Relaxed structures from a DFT study of NH2NH adsorbed on Mo(111)

They can include metastable forms and reference structures, such as a clean host or a free molecule. Learned potentials proposed many of the starting structures, and made any amorphous part.

A slab (H3Mo84N2), relaxed in rev-vdW-DF2 with the first 42 atoms held:
89
Lattice="11.7814 0 0 -5.8907 10.203 0 0 0 25" pbc="T T F"
Mo 9.257 0.486 6
Mo 1.683 1.943 6
Mo 5.891 3.401 6
Mo -1.683 4.859 6
Mo 2.525 6.316 6
Mo 6.732 7.774 6
Mo -0.841 9.231 6
Mo 6.732 0.972 6.909
Mo -0.841 2.429 6.909
Mo 3.366 3.887 6.909
Mo 7.574 5.344 6.909
Mo 0 6.802 6.909
Mo 4.208 8.26 6.909
Mo -3.366 9.717 6.909
Mo 0 0 7.818
Mo 4.208 1.458 7.818
Mo 8.415 2.915 7.818
Mo 0.842 4.373 7.818
Mo 5.049 5.83 7.818
Mo -2.525 7.288 7.818
Mo 1.683 8.745 7.818
Mo 9.257 0.486 8.727
Mo 1.683 1.943 8.727
Mo 5.891 3.401 8.727
Mo -1.683 4.859 8.727
Mo 2.525 6.316 8.727
Mo 6.732 7.774 8.727
Mo -0.841 9.231 8.727
Mo 6.732 0.972 9.636
Mo -0.841 2.429 9.636
Mo 3.366 3.887 9.636
Mo 7.574 5.344 9.636
Mo 0 6.802 9.636
Mo 4.208 8.26 9.636
Mo -3.366 9.717 9.636
Mo 0 0 10.545
Mo 4.208 1.458 10.545
Mo 8.415 2.915 10.545
Mo 0.842 4.373 10.545
Mo 5.049 5.83 10.545
Mo -2.525 7.288 10.545
Mo 1.683 8.745 10.545
Mo 9.258 0.485 11.465
Mo 1.683 1.945 11.466
Mo 5.888 3.402 11.458
Mo -1.683 4.858 11.467
Mo 2.524 6.314 11.465
Mo 6.736 7.779 11.465
Mo -0.838 9.232 11.467
Mo 6.742 0.961 12.349
Mo -0.851 2.427 12.404
Mo 3.361 3.876 12.391
Mo 7.575 5.338 12.389
Mo -0.001 6.797 12.397
Mo 4.208 8.258 12.396
Mo -3.361 9.722 12.409
Mo 0.002 0.007 13.298
Mo 4.224 1.455 13.298
Mo 8.396 2.896 13.286
Mo 0.836 4.366 13.291
Mo 5.043 5.834 13.289
Mo -2.536 7.291 13.295
Mo 1.682 8.748 13.294
Mo 5.891 3.393 14.221
Mo 9.238 0.506 14.292
Mo 1.677 1.94 14.288
Mo -1.703 4.837 14.287
Mo 2.516 6.313 14.288
Mo 6.73 7.782 14.286
Mo -0.844 9.24 14.277
Mo -0.873 2.437 15.039
Mo 3.376 3.865 15.025
Mo 7.561 5.324 15.019
Mo -0.019 6.799 15.016
Mo 4.209 8.272 15.019
Mo -3.347 9.742 15.043
Mo 6.723 0.927 15.057
Mo 0.833 4.361 15.738
Mo 5.032 5.841 15.73
Mo -2.53 7.277 15.738
Mo -5.885 10.201 15.744
Mo 4.226 1.516 15.814
Mo 8.36 2.963 15.822
Mo 1.714 8.653 15.752
N 6.032 1.349 17.067
N 6.87 2.479 17.521
H 6.259 3.304 17.623
H 6.049 0.625 17.793
H 7.274 2.261 18.443

A slab (H3Mo84N2), relaxed in rev-vdW-DF2 with the first 42 atoms held:
89
Lattice="11.7814 0 0 -5.8907 10.203 0 0 0 25" pbc="T T F"
Mo 9.257 0.486 6
Mo 1.683 1.943 6
Mo 5.891 3.401 6
Mo -1.683 4.859 6
Mo 2.525 6.316 6
Mo 6.732 7.774 6
Mo -0.841 9.231 6
Mo 6.732 0.972 6.909
Mo -0.841 2.429 6.909
Mo 3.366 3.887 6.909
Mo 7.574 5.344 6.909
Mo 0 6.802 6.909
Mo 4.208 8.26 6.909
Mo -3.366 9.717 6.909
Mo 0 0 7.818
Mo 4.208 1.458 7.818
Mo 8.415 2.915 7.818
Mo 0.842 4.373 7.818
Mo 5.049 5.83 7.818
Mo -2.525 7.288 7.818
Mo 1.683 8.745 7.818
Mo 9.257 0.486 8.727
Mo 1.683 1.943 8.727
Mo 5.891 3.401 8.727
Mo -1.683 4.859 8.727
Mo 2.525 6.316 8.727
Mo 6.732 7.774 8.727
Mo -0.841 9.231 8.727
Mo 6.732 0.972 9.636
Mo -0.841 2.429 9.636
Mo 3.366 3.887 9.636
Mo 7.574 5.344 9.636
Mo 0 6.802 9.636
Mo 4.208 8.26 9.636
Mo -3.366 9.717 9.636
Mo 0 0 10.545
Mo 4.208 1.458 10.545
Mo 8.415 2.915 10.545
Mo 0.842 4.373 10.545
Mo 5.049 5.83 10.545
Mo -2.525 7.288 10.545
Mo 1.683 8.745 10.545
Mo 9.257 0.486 11.462
Mo 1.684 1.945 11.466
Mo 5.889 3.4 11.466
Mo -1.681 4.861 11.466
Mo 2.522 6.311 11.466
Mo 6.733 7.771 11.464
Mo -0.843 9.233 11.465
Mo 6.728 0.968 12.392
Mo -0.839 2.426 12.398
Mo 3.357 3.871 12.376
Mo 7.567 5.342 12.395
Mo 0.001 6.795 12.396
Mo 4.209 8.247 12.402
Mo -3.366 9.715 12.395
Mo 4.193 1.471 13.301
Mo 8.415 2.921 13.291
Mo 0.851 4.362 13.309
Mo 5.034 5.808 13.288
Mo -2.525 7.283 13.287
Mo 1.683 8.75 13.287
Mo 5.883 10.198 13.287
Mo 9.25 0.489 14.273
Mo 1.684 1.95 14.303
Mo 5.875 3.408 14.263
Mo -1.671 4.86 14.29
Mo 2.54 6.3 14.258
Mo 6.727 7.764 14.268
Mo -0.844 9.232 14.289
Mo 6.728 0.991 15.015
Mo -0.854 2.412 15.025
Mo 7.555 5.344 15.022
Mo 0.015 6.806 15.029
Mo 4.207 8.256 15.019
Mo -3.377 9.7 15.016
Mo 3.352 3.884 15.12
Mo 8.418 2.915 15.739
Mo -2.527 7.291 15.737
Mo 1.666 8.762 15.73
Mo 5.884 10.196 15.737
Mo 4.218 1.362 15.753
Mo 0.747 4.372 15.764
Mo 5.072 5.814 15.839
N 3.952 4.523 17.137
H 2.756 6.171 17.471
N 3.732 5.864 17.619
H 4.378 3.945 17.866
H 4.043 6.005 18.586
